Relaxed structures from a DFT study of B on Si's site next to interstitial H in Si3N4 (P63/m)

They can include metastable forms, forms that only their symmetry keeps from distorting, and reference structures, such as a clean host or a free molecule. Many lattices were held, and may come from another functional. Learned potentials proposed many of the starting structures, and made any amorphous part.

A supercell with the defect (1 B, 1 H, 96 N and 71 Si atoms, charge -1, net moment 1 μB), relaxed in HSE06:
169
Lattice="0 -13.173 0 11.4082 -6.5865 0 -3.8027 6.5865 11.6245" pbc="T T T"
N 8.624 -15.347 0.729
Si 5.395 -14.695 0.727
Si 10.031 -14.329 0.729
N 5.216 -12.97 0.725
N 8.98 -11.205 0.73
Si -0.195 -10.505 0.749
Si 7.394 -10.498 0.73
N 0.003 -8.782 0.727
N 4.822 -8.761 0.722
N 7.604 -8.78 0.726
Si 1.594 -8.106 0.727
Si 9.197 -8.105 0.731
Si 6.221 -7.738 0.721
N 1.409 -6.378 0.721
N 9.019 -6.38 0.733
N 5.183 -4.617 0.71
Si 3.596 -3.912 0.717
N 1.018 -2.172 0.733
N 3.804 -2.196 0.726
Si 2.424 -1.149 0.743
N 1.39 -11.2 0.764
N 10.421 -17.602 2.203
Si 7.816 -15.847 2.183
N 6.227 -15.146 2.182
N 2.399 -13.374 2.186
N 10.005 -13.382 2.184
Si 5.179 -12.021 2.182
Si 9.812 -11.655 2.189
N 3.81 -10.978 2.171
N 6.586 -11.003 2.177
Si 4.014 -9.268 2.18
N 10.028 -8.558 2.185
N 2.434 -8.549 2.176
N 6.183 -6.795 2.18
Si 1.377 -5.429 2.178
Si 9.003 -5.428 2.19
Si 6.015 -5.065 2.171
N -0.005 -4.385 2.186
N 2.782 -4.408 2.171
N 7.612 -4.393 2.178
Si 0.214 -2.666 2.192
Si 2.215 -11.649 2.258
N 8.621 -15.344 3.634
Si 5.384 -14.689 3.636
Si 10.042 -14.347 3.636
N 5.206 -12.969 3.631
N 8.963 -11.214 3.642
Si 7.369 -10.508 3.645
N 0.011 -8.803 3.632
N 4.811 -8.786 3.64
N 7.591 -8.788 3.635
Si 1.594 -8.111 3.635
Si 9.184 -8.111 3.637
Si 6.202 -7.752 3.635
N 1.4 -6.381 3.626
N 9.005 -6.386 3.637
N 5.172 -4.607 3.622
Si 3.583 -3.895 3.628
N 1.019 -2.158 3.642
N 3.788 -2.18 3.642
N 1.436 -11.238 3.74
Si -0.139 -10.544 3.667
Si 2.417 -1.095 3.671
Si 5.088 -12.012 5.088
B 2.228 -11.667 5.084
N 3.688 -11.023 5.084
N 6.535 -11 5.09
Si 3.969 -9.327 5.083
N 2.436 -8.52 5.084
N -1.399 -6.803 5.089
N 6.176 -6.791 5.081
Si 1.375 -5.435 5.083
Si 8.983 -5.427 5.085
Si -1.598 -5.077 5.091
Si 6.004 -5.063 5.08
N -0.008 -4.392 5.085
N 2.779 -4.412 5.081
N 7.597 -4.389 5.083
Si 0.209 -2.672 5.086
Si 7.813 -2.672 5.087
N -1.388 -1.98 5.088
N 6.227 -1.97 5.087
N 2.4 -0.106 5.087
N -1.026 2.173 5.086
N 1.449 -11.216 6.432
H 0.059 0.068 6.449
N 8.62 -15.344 6.541
N 5.207 -12.967 6.545
N 8.964 -11.215 6.541
Si -0.141 -10.544 6.506
Si 7.371 -10.509 6.535
N 0.009 -8.803 6.542
N 4.812 -8.786 6.526
N 7.591 -8.79 6.537
Si 1.594 -8.113 6.533
Si 9.183 -8.11 6.537
Si -1.367 -7.76 6.543
Si 6.203 -7.752 6.529
N 1.4 -6.381 6.54
N 8.971 -6.386 6.536
N 5.17 -4.606 6.537
Si 3.58 -3.893 6.534
N 1.037 -2.188 6.532
N 3.789 -2.179 6.528
Si 5.385 -1.515 6.537
Si 2.416 -1.097 6.502
Si 2.22 1.527 7.915
Si 5.182 -12.021 7.995
N 3.814 -10.977 8.001
N 6.59 -11.004 8.004
Si 4.015 -9.267 7.987
N 2.435 -8.549 7.992
N -1.406 -6.796 7.995
N 6.181 -6.795 7.985
Si 1.376 -5.431 7.989
Si -1.598 -5.07 7.998
Si 6.013 -5.066 7.986
N -0.006 -4.389 7.99
N 2.781 -4.409 7.991
N 7.608 -4.39 7.994
Si 0.216 -2.672 7.981
Si 7.815 -2.672 7.992
N -1.378 -1.972 7.987
N 6.227 -1.971 7.992
N 2.401 -0.2 7.986
Si -2.412 1.159 7.981
N -0.993 2.16 7.969
N 0.002 -8.783 9.447
N 4.823 -8.762 9.444
N 7.607 -8.781 9.444
Si 1.594 -8.108 9.441
Si 6.223 -7.741 9.441
N 1.409 -6.38 9.445
N 5.179 -4.617 9.444
Si 3.591 -3.911 9.442
N 1.019 -2.173 9.438
N 3.802 -2.195 9.444
Si -2.21 -1.518 9.441
Si 5.394 -1.52 9.447
Si 2.423 -1.148 9.429
N -2.393 0.208 9.438
N 1.39 1.975 9.406
Si -0.197 2.669 9.423
N -2.785 4.413 9.448
Si 7.398 -10.5 9.454
Si -1.378 -7.741 9.452
N -2.425 -4.62 9.461
N 5.219 0.204 9.453
Si 5.19 -12.017 10.904
N 3.809 -10.977 10.898
N 6.597 -10.999 10.914
Si 4.017 -9.262 10.897
N 2.431 -8.556 10.897
N -1.408 -6.792 10.908
N 6.197 -6.792 10.897
Si 1.382 -5.432 10.899
Si -1.589 -5.065 10.926
Si 6.016 -5.066 10.899
N 0.004 -4.389 10.897
N 2.787 -4.412 10.897
N 7.608 -4.39 10.9
Si 0.213 -2.673 10.894
Si 7.818 -2.673 10.904
N -1.373 -1.966 10.895
N 6.23 -1.972 10.902
N 2.393 -0.204 10.889
Si -2.417 1.157 10.891
Si 2.215 1.523 10.869
N -1.01 2.172 10.883
